Relaxed crystal structures

Hf3NbO (Pm-3m), relaxed in r2SCAN+rVV10:
{"group": "Pm-3m", "cell": {"a": 4.428}, "sites": [["Hf", "3c", 0, 0.5, 0.5], ["Nb", "1a", 0, 0, 0], ["O", "1b", 0.5, 0.5, 0.5]]}

HfNb2C2 (Immm), relaxed in r2SCAN+rVV10:
{"group": "Immm", "cell": {"a": 3.217, "b": 4.361, "c": 9.832}, "sites": [["Hf", "2a", 0, 0, 0], ["Nb", "4i", 0, 0, 0.3155], ["C", "4j", 0.5, 0, 0.1656]]}

Hf2NbGe2 (P4/mbm), relaxed in r2SCAN+rVV10:
{"group": "P4/mbm", "cell": {"a": 6.917, "c": 3.729}, "sites": [["Hf", "4g", 0.1735, 0.6735, 0], ["Nb", "2b", 0, 0, 0.5], ["Ge", "4h", 0.3704, 0.8704, 0.5]]}

Hf3AlO (Cmcm), relaxed in r2SCAN+rVV10:
{"group": "Cmcm", "cell": {"a": 3.285, "b": 11.337, "c": 8.776}, "sites": [["Hf", "4c", 0, 0.0431, 0.25], ["Hf", "8f", 0, 0.3634, 0.046], ["Al", "4c", 0, 0.7419, 0.25], ["O", "4a", 0, 0, 0]]}

Sr4Nb3O10 (I4/mmm), relaxed in r2SCAN+rVV10:
{"group": "I4/mmm", "cell": {"a": 4.028, "c": 28.592}, "sites": [["Sr", "4e", 0, 0, 0.2967], ["Sr", "4e", 0, 0, 0.4312], ["Nb", "2a", 0, 0, 0], ["Nb", "4e", 0, 0, 0.1409], ["O", "4c", 0, 0.5, 0], ["O", "4e", 0, 0, 0.0709], ["O", "4e", 0, 0, 0.2122], ["O", "8g", 0, 0.5, 0.1404]]}

Hf3C2O (C2/m), relaxed in r2SCAN+rVV10:
{"group": "C2/m", "cell": {"a": 10.859, "b": 3.247, "c": 9.217, "beta": 115.57}, "sites": [["Hf", "4i", 0.0073, 0, 0.2559], ["Hf", "4i", 0.335, 0, 0.4241], ["Hf", "4i", 0.3449, 0, 0.913], ["C", "2a", 0, 0, 0], ["C", "2c", 0, 0, 0.5], ["C", "4i", 0.3353, 0, 0.669], ["O", "4i", 0.3289, 0, 0.156]]}

HfC (Fm-3m), relaxed in r2SCAN+rVV10:
{"group": "Fm-3m", "cell": {"a": 4.63}, "sites": [["Hf", "4a", 0, 0, 0], ["C", "4b", 0.5, 0.5, 0.5]]}

HfN (Fm-3m), relaxed in r2SCAN+rVV10:
{"group": "Fm-3m", "cell": {"a": 4.515}, "sites": [["Hf", "4a", 0, 0, 0], ["N", "4b", 0.5, 0.5, 0.5]]}

HfNb2C2 (R-3m), relaxed in r2SCAN+rVV10:
{"group": "R-3m", "cell": {"a": 3.185, "c": 22.831}, "sites": [["Hf", "3a", 0, 0, 0], ["Nb", "6c", 0, 0, 0.2206], ["C", "6c", 0, 0, 0.3944]]}

Sr4Nb3O10 (P21/c), relaxed in r2SCAN+rVV10:
{"group": "P2_1/a", "cell": {"a": 5.677, "b": 5.703, "c": 14.57, "beta": 101.16}, "sites": [["Nb", "2a", 0, 0, 0], ["Nb", "4e", 0.1422, 0.0013, 0.2817], ["Sr", "4e", 0.5771, -0.0006, 0.1395], ["Sr", "4e", 0.7038, -0.0101, 0.4074], ["O", "4e", 0.0702, 0.0254, 0.142], ["O", "4e", 0.2129, 0.9698, 0.4242], ["O", "4e", 0.2171, 0.2794, 0.9932], ["O", "4e", 0.3927, 0.2527, 0.2887], ["O", "4e", 0.8906, 0.7472, 0.2735]]}
